Relaxed structures: Fm-3m LuS(100) on Cc Ga2Se3(010)

6 cells of LuS(100) on 2 of Ga2Se3(010), with [011] along [101]; the film is strained by +2.9% and −4.3% in the plane and +0.4% along its normal. The learned potential PET-MAD placed the film on the substrate, for up to three pairs of terminations. DFT then relaxed up to 6 Å on each side of the interface, with the rest of the substrate held and the rest of the film rigid, and the same atoms of each slab alone.

The interface (32 Ga, 30 Lu, 30 S and 48 Se atoms), relaxed in r2SCAN+rVV10:
140
Lattice="4.5158 6.3271 0 -8.7997 6.3271 0 0 0 50.4" pbc="T T F"
Se -4.457 5.337 7.564
Se 2.2 5.337 7.564
Se 0.116 2.292 7.716
Se -2.026 8.619 7.716
Ga -2.509 6.401 8.171
Ga 4.149 6.401 8.171
Se -5.508 8.562 9.549
Se 1.149 8.563 9.549
Ga -5.377 6.078 9.632
Ga 1.281 6.078 9.632
Ga -1.055 2.98 9.652
Ga -3.197 9.307 9.652
Se -1.085 5.409 9.837
Se -3.227 11.736 9.837
Ga -4.388 3.164 11.575
Se -4.313 5.493 11.648
Se 2.345 5.493 11.648
Ga -6.529 9.491 11.575
Se 0.042 2.112 11.666
Se -2.1 8.439 11.666
Se -7.608 5.497 13.529
Se -0.95 5.497 13.529
Se -5.435 8.437 13.509
Se 1.223 8.437 13.509
Ga -1.078 3.166 13.573
Ga -3.22 9.493 13.573
Se -4.448 5.426 15.391
Se 2.21 5.426 15.391
Ga -2.104 6.135 15.466
Ga -6.504 9.298 15.538
Ga 0.154 9.298 15.538
Ga -4.246 12.462 15.466
Se -0.048 2.263 15.613
Se -2.19 8.59 15.613
Ga -5.478 6.329 17.431
Ga 1.18 6.329 17.431
Se -3.208 2.333 17.475
Se -1.035 5.274 17.495
Se -5.35 8.66 17.475
Se -3.177 11.601 17.495
Se -4.364 5.274 19.342
Se 2.294 5.274 19.342
Se 0.121 2.333 19.362
Ga -2.149 6.329 19.406
Ga 4.509 6.329 19.406
Se -2.021 8.66 19.362
Se -5.519 8.59 21.224
Se 1.139 8.59 21.224
Ga -1.033 2.971 21.299
Ga -3.175 9.298 21.299
Se -1.119 5.426 21.446
Ga -5.433 6.135 21.371
Ga 1.225 6.135 21.371
Se -3.261 11.754 21.446
Se 0.036 2.11 23.328
Ga 2.251 3.166 23.264
Se -4.279 5.497 23.308
Se 2.379 5.497 23.308
Se -2.106 8.437 23.328
Ga 0.109 9.493 23.264
Ga -1.127 3.211 25.205
Se -7.423 5.433 25.21
Se -1.028 5.541 25.219
Se -5.411 8.412 25.18
Se 1.165 8.499 25.237
Ga -3.172 9.445 25.295
Se 2.157 5.569 26.72
Ga 2.203 3.166 26.99
Ga -4.279 12.432 26.969
Se -0.054 2.258 27.171
Se -4.405 5.508 27.255
Ga -2.006 6.056 27.3
Ga 0.12 9.4 27.3
Se -2.184 8.556 27.4
Ga 1.656 6.021 29.107
Se -5.721 8.932 29.136
Se 1.38 8.534 29.166
Se -3.502 11.956 29.228
Se -0.771 5.254 29.259
Ga -5.558 6.368 29.387
Lu 1.445 3.714 31.118
Lu 3.654 6.698 31.264
Lu -4.531 7.787 31.807
S -1.911 8.414 31.761
Lu -2.191 11.11 31.801
Lu -1.512 5.759 31.9
Lu 0.718 8.889 31.869
S -1.11 3.042 31.962
S -4.068 5.163 31.981
S -7.167 7.449 32.038
S -4.863 10.489 32.045
S 1.109 6.242 32.092
S -4.461 7.847 34.547
S -2.207 11.016 34.539
Lu -1.206 3.114 34.628
S 1.4 3.64 34.606
Lu -4.112 5.199 34.627
S -1.534 5.744 34.602
S 3.655 6.795 34.586
Lu -1.866 8.379 34.553
S 0.725 8.906 34.589
Lu 1.036 6.29 34.691
Lu -7.054 7.325 34.657
Lu -4.798 10.481 34.673
S -1.195 3.107 37.298
Lu 1.4 3.634 37.298
S -4.129 5.216 37.298
Lu -1.533 5.743 37.298
S 1.063 6.271 37.298
Lu 3.658 6.798 37.298
S -7.062 7.325 37.298
Lu -4.466 7.852 37.298
S -1.871 8.38 37.298
Lu 0.725 8.907 37.298
S -4.804 10.489 37.298
Lu -2.208 11.016 37.298
S 1.4 3.635 39.936
S -1.533 5.744 39.936
S 3.658 6.798 39.936
S -4.467 7.853 39.936
S 0.725 8.907 39.936
S -2.209 11.016 39.936
Lu -1.196 3.107 40
Lu -4.129 5.216 40
Lu 1.062 6.27 40
Lu -7.062 7.325 40
Lu -1.871 8.379 40
Lu -4.804 10.488 40
Lu 1.402 3.633 42.5
Lu -1.531 5.742 42.5
Lu 3.66 6.796 42.5
Lu -4.464 7.851 42.5
Lu 0.727 8.905 42.5
Lu -2.206 11.014 42.5
S -1.192 3.106 42.825
S -4.126 5.215 42.825
S 1.065 6.269 42.825
S -7.059 7.324 42.825
S -1.868 8.378 42.825
S -4.801 10.487 42.825

The strained slab of Fm-3m LuS(100) alone (30 Lu and 30 S atoms), relaxed in r2SCAN+rVV10:
60
Lattice="4.5158 6.3271 0 -8.7997 6.3271 0 0 0 25.6" pbc="T T F"
S -1.206 3.116 7.281
S -4.139 5.225 7.281
S 1.052 6.279 7.281
S -7.072 7.334 7.281
S -1.881 8.389 7.281
S -4.814 10.498 7.281
Lu 1.39 3.643 7.67
Lu -1.543 5.752 7.67
Lu 3.648 6.807 7.67
Lu -4.476 7.861 7.67
Lu 0.715 8.916 7.67
Lu -2.218 11.025 7.67
Lu -1.206 3.116 10.075
Lu -4.139 5.225 10.075
Lu 1.052 6.28 10.075
Lu -7.072 7.334 10.075
Lu -1.881 8.389 10.075
Lu -4.814 10.498 10.075
S 1.39 3.644 10.204
S -1.543 5.753 10.204
S 3.648 6.807 10.204
S -4.477 7.862 10.204
S 0.715 8.916 10.204
S -2.219 11.025 10.204
S -1.206 3.117 12.802
Lu 1.39 3.644 12.802
S -4.139 5.226 12.802
Lu -1.544 5.753 12.802
S 1.052 6.28 12.802
Lu 3.648 6.808 12.802
S -7.072 7.335 12.802
Lu -4.477 7.862 12.802
S -1.881 8.389 12.802
Lu 0.714 8.917 12.802
S -4.815 10.498 12.802
Lu -2.219 11.026 12.802
S 1.389 3.644 15.44
S -1.544 5.753 15.44
S 3.647 6.808 15.44
S -4.477 7.862 15.44
S 0.714 8.917 15.44
S -2.219 11.026 15.44
Lu -1.206 3.116 15.504
Lu -4.139 5.226 15.504
Lu 1.052 6.28 15.504
Lu -7.072 7.335 15.504
Lu -1.881 8.389 15.504
Lu -4.815 10.498 15.504
Lu 1.392 3.642 18.004
Lu -1.542 5.751 18.004
Lu 3.65 6.806 18.004
Lu -4.475 7.86 18.004
Lu 0.716 8.915 18.004
Lu -2.217 11.024 18.004
S -1.203 3.116 18.328
S -4.136 5.225 18.328
S 1.055 6.279 18.328
S -7.07 7.334 18.328
S -1.878 8.388 18.328
S -4.812 10.497 18.328
